Relaxed structures: Fm-3m SrS(100) on Immm CsO(013)

5 cells of SrS(100) on 2 of CsO(013), with [011] along [100]; the film is strained by +0.5% and −3.5% in the plane and +0.7% along its normal. The learned potential PET-MAD placed the film on the substrate, for up to three pairs of terminations. DFT then relaxed up to 6 Å on each side of the interface, with the rest of the substrate held and the rest of the film rigid, and the same atoms of each slab alone.

The interface (32 Cs, 32 O, 30 S and 30 Sr atoms), relaxed in r2SCAN+rVV10:
124
Lattice="4.2807 0 0 0 20.562 0 0 0 51.2" pbc="T T F"
Cs 4.233 7.293 6.662
Cs 2.093 17.574 6.662
O 2.097 5.916 7.992
O 4.237 16.197 7.992
O 2.099 7.325 8.539
O 4.239 17.606 8.539
Cs 2.122 2.928 8.721
Cs 4.263 13.209 8.721
Cs 4.246 6.006 10.011
Cs 2.106 16.288 10.011
O 4.263 1.727 10.288
O 2.123 12.008 10.288
O 4.265 3.157 10.741
O 2.125 13.438 10.741
Cs 2.135 9.099 11.004
Cs 4.275 19.38 11.004
Cs 2.13 1.789 12.24
Cs 4.27 12.07 12.24
O 0 7.72 12.55
O 2.14 18.001 12.55
O 0 9.123 13.098
O 2.14 19.404 13.098
Cs 0 4.765 13.413
Cs 2.14 15.046 13.413
Cs 2.14 7.744 14.559
Cs 0 18.025 14.559
O 2.14 3.385 14.873
O 0 13.666 14.873
O 2.14 4.788 15.422
O 0 15.069 15.422
Cs 2.14 0.43 15.736
Cs 0 10.711 15.736
Cs 0 3.409 16.882
Cs 2.14 13.69 16.882
O 2.14 9.331 17.197
O 0 19.612 17.197
O 0 0.453 17.745
O 2.14 10.734 17.745
Cs 2.14 6.375 18.06
Cs 0 16.656 18.06
Cs 0 9.355 19.206
Cs 2.14 19.636 19.206
O 0 4.996 19.521
O 2.14 15.277 19.521
O 4.28 6.385 20.061
O 2.155 16.66 20.078
Cs 0.058 2.057 20.368
Cs 2.168 12.329 20.407
Cs 2.143 5.014 21.657
Cs 0.045 15.3 21.675
O 2.219 0.69 21.933
O 0.025 10.974 21.989
O 2.211 2.134 22.296
O 0.029 12.42 22.344
Cs 4.245 8.153 22.571
Cs 2.338 18.423 22.568
Cs 0.092 0.915 23.896
O 2.089 6.837 24.037
Cs 2.164 11.182 23.956
O 0.223 17.172 24.117
O 2.085 8.216 24.609
O 0.228 18.59 24.582
Cs 4.187 6.79 25.863
Cs 2.408 17.28 25.944
Sr 0.766 0.982 29.448
S 2.912 3.044 29.385
S 2.91 7.148 29.395
Sr 0.779 9.224 29.43
S 2.912 11.278 29.371
Sr 0.767 13.332 29.443
S 2.903 15.397 29.376
S 2.9 19.49 29.4
Sr 0.777 5.087 29.5
Sr 0.755 17.452 29.502
S 0.768 0.99 32.413
Sr 2.91 3.041 32.423
S 0.77 5.101 32.43
Sr 2.911 7.165 32.421
S 0.77 9.217 32.404
Sr 2.91 11.272 32.407
S 0.768 13.33 32.407
Sr 2.907 15.38 32.42
S 0.766 17.44 32.431
Sr 2.906 19.5 32.426
Sr 0.768 0.991 35.44
S 2.909 3.047 35.44
Sr 0.768 5.103 35.44
S 2.909 7.159 35.44
Sr 0.768 9.216 35.44
S 2.909 11.272 35.44
Sr 0.768 13.328 35.44
S 2.909 15.384 35.44
Sr 0.768 17.44 35.44
S 2.909 19.497 35.44
S 0.768 0.991 38.473
Sr 2.909 3.047 38.473
S 0.768 5.103 38.473
Sr 2.909 7.159 38.473
S 0.768 9.216 38.473
Sr 2.909 11.272 38.473
S 0.768 13.328 38.473
Sr 2.909 15.384 38.473
S 0.768 17.44 38.473
Sr 2.909 19.497 38.473
Sr 0.772 0.994 41.507
S 2.913 3.052 41.49
Sr 0.772 5.107 41.507
S 2.913 7.165 41.49
Sr 0.772 9.219 41.507
S 2.913 11.277 41.49
Sr 0.772 13.332 41.507
S 2.913 15.389 41.49
Sr 0.772 17.444 41.507
S 2.913 19.502 41.49
S 0.772 0.995 44.508
Sr 2.913 3.05 44.464
S 0.772 5.108 44.508
Sr 2.913 7.163 44.464
S 0.772 9.22 44.508
Sr 2.913 11.275 44.464
S 0.772 13.332 44.508
Sr 2.913 15.387 44.464
S 0.772 17.445 44.508
Sr 2.913 19.5 44.464

The strained slab of Fm-3m SrS(100) alone (30 S and 30 Sr atoms), relaxed in r2SCAN+rVV10:
60
Lattice="4.2807 0 0 0 20.562 0 0 0 28.8" pbc="T T F"
S 2.915 3.049 6.845
S 2.915 7.161 6.847
S 2.912 11.273 6.849
S 2.914 15.386 6.847
S 2.916 19.499 6.848
Sr 0.775 0.992 6.893
Sr 0.775 5.104 6.893
Sr 0.774 9.217 6.892
Sr 0.772 13.328 6.892
Sr 0.775 17.442 6.893
Sr 2.912 7.16 9.849
S 0.771 0.992 9.87
Sr 2.913 3.048 9.852
S 0.771 5.105 9.87
S 0.77 9.218 9.869
Sr 2.911 11.272 9.851
S 0.77 13.33 9.869
Sr 2.911 15.384 9.851
S 0.772 17.442 9.87
Sr 2.912 19.497 9.852
Sr 0.77 0.988 12.886
S 2.91 3.044 12.886
Sr 0.77 5.1 12.886
S 2.91 7.156 12.886
Sr 0.77 9.212 12.886
S 2.91 11.269 12.886
Sr 0.77 13.325 12.886
S 2.91 15.381 12.886
Sr 0.77 17.437 12.886
S 2.91 19.493 12.886
S 0.77 0.988 15.92
Sr 2.91 3.044 15.92
S 0.77 5.1 15.92
Sr 2.91 7.156 15.92
S 0.77 9.212 15.92
Sr 2.91 11.269 15.92
S 0.77 13.325 15.92
Sr 2.91 15.381 15.92
S 0.77 17.437 15.92
Sr 2.91 19.493 15.92
S 2.914 3.049 18.937
S 2.914 7.162 18.937
S 2.914 11.274 18.937
S 2.914 15.386 18.937
S 2.914 19.499 18.937
Sr 0.774 0.991 18.954
Sr 0.774 5.104 18.954
Sr 0.774 9.216 18.954
Sr 0.774 13.329 18.954
Sr 0.774 17.441 18.954
Sr 2.914 3.047 21.911
Sr 2.914 7.16 21.911
Sr 2.914 11.272 21.911
Sr 2.914 15.384 21.911
Sr 2.914 19.497 21.911
S 0.774 0.992 21.955
S 0.774 5.104 21.955
S 0.774 9.217 21.955
S 0.774 13.329 21.955
S 0.774 17.442 21.955
